Relaxed structures from a DFT study of N2H4 adsorbed on Ir(111) precovered with 13.6 F per nm²

They can include metastable forms and reference structures, such as a clean host or a free molecule. Learned potentials proposed many of the starting structures, and made any amorphous part.

A slab (F14H4Ir96N2), relaxed in rev-vdW-DF2 with the first 64 atoms held:
116
Lattice="10.9144 0 0 -5.4572 9.4522 0 0 0 27.5" pbc="T T F"
Ir 1.364 0.788 6
Ir 4.093 0.788 6
Ir 6.822 0.788 6
Ir 9.55 0.788 6
Ir 0 3.151 6
Ir 2.729 3.151 6
Ir 5.457 3.151 6
Ir 8.186 3.151 6
Ir -1.364 5.514 6
Ir 1.364 5.514 6
Ir 4.093 5.514 6
Ir 6.822 5.514 6
Ir -2.729 7.877 6
Ir 0 7.877 6
Ir 2.729 7.877 6
Ir 5.457 7.877 6
Ir 0 0 8.228
Ir 2.729 0 8.228
Ir 5.457 0 8.228
Ir 8.186 0 8.228
Ir -1.364 2.363 8.228
Ir 1.364 2.363 8.228
Ir 4.093 2.363 8.228
Ir 6.822 2.363 8.228
Ir -2.729 4.726 8.228
Ir 0 4.726 8.228
Ir 2.729 4.726 8.228
Ir 5.457 4.726 8.228
Ir -4.093 7.089 8.228
Ir -1.364 7.089 8.228
Ir 1.364 7.089 8.228
Ir 4.093 7.089 8.228
Ir 0 1.575 10.456
Ir 2.729 1.575 10.456
Ir 5.457 1.575 10.456
Ir 8.186 1.575 10.456
Ir -1.364 3.938 10.456
Ir 1.364 3.938 10.456
Ir 4.093 3.938 10.456
Ir 6.822 3.938 10.456
Ir -2.729 6.301 10.456
Ir 0 6.301 10.456
Ir 2.729 6.301 10.456
Ir 5.457 6.301 10.456
Ir -4.093 8.665 10.456
Ir -1.364 8.665 10.456
Ir 1.364 8.665 10.456
Ir 4.093 8.665 10.456
Ir 1.364 0.788 12.684
Ir 4.093 0.788 12.684
Ir 6.822 0.788 12.684
Ir 9.55 0.788 12.684
Ir 0 3.151 12.684
Ir 2.729 3.151 12.684
Ir 5.457 3.151 12.684
Ir 8.186 3.151 12.684
Ir -1.364 5.514 12.684
Ir 1.364 5.514 12.684
Ir 4.093 5.514 12.684
Ir 6.822 5.514 12.684
Ir -2.729 7.877 12.684
Ir 0 7.877 12.684
Ir 2.729 7.877 12.684
Ir 5.457 7.877 12.684
Ir 2.729 -0.001 14.949
Ir 4.104 2.348 14.935
Ir -1.353 2.359 14.945
Ir 1.369 2.358 14.934
Ir 6.834 2.356 14.945
Ir -2.721 4.724 14.945
Ir 0.004 4.726 14.92
Ir 2.758 4.709 14.881
Ir 5.476 4.724 14.935
Ir -4.092 7.089 14.949
Ir -1.372 7.093 14.935
Ir 1.366 7.086 14.919
Ir 4.1 7.087 14.934
Ir 0.006 9.446 14.945
Ir 2.737 9.445 14.945
Ir -5.453 9.45 14.952
Ir 0.018 1.587 17.098
Ir 2.728 1.593 17.094
Ir 5.471 1.56 17.09
Ir 8.204 1.565 17.095
Ir -1.331 3.938 17.092
Ir 4.123 3.921 17.063
Ir 6.841 3.934 17.09
Ir 1.391 3.969 17.095
Ir -2.73 6.298 17.093
Ir -0.012 6.308 17.064
Ir 2.716 6.263 17.094
Ir 5.442 6.293 17.094
Ir 1.381 8.636 17.092
Ir 4.092 8.643 17.097
Ir -4.092 8.664 17.101
Ir -1.362 8.667 17.093
F 5.485 1.546 18.984
F 0.047 1.621 19.005
F 8.212 1.56 18.99
F 2.707 1.673 19.015
F 4.188 3.884 19.013
F 6.861 3.928 18.984
F -1.243 3.957 19.013
F -2.743 6.295 18.988
F -0.069 6.341 19.014
F 5.361 6.271 19.015
F 1.409 8.55 19.013
F 4.077 8.601 19.005
F -4.091 8.663 18.996
F -1.366 8.68 18.988
N 1.691 4.474 19.13
N 2.43 5.754 19.13
H 2.273 3.741 19.577
H 0.768 4.611 19.582
H 3.357 5.618 19.575
H 1.852 6.487 19.581
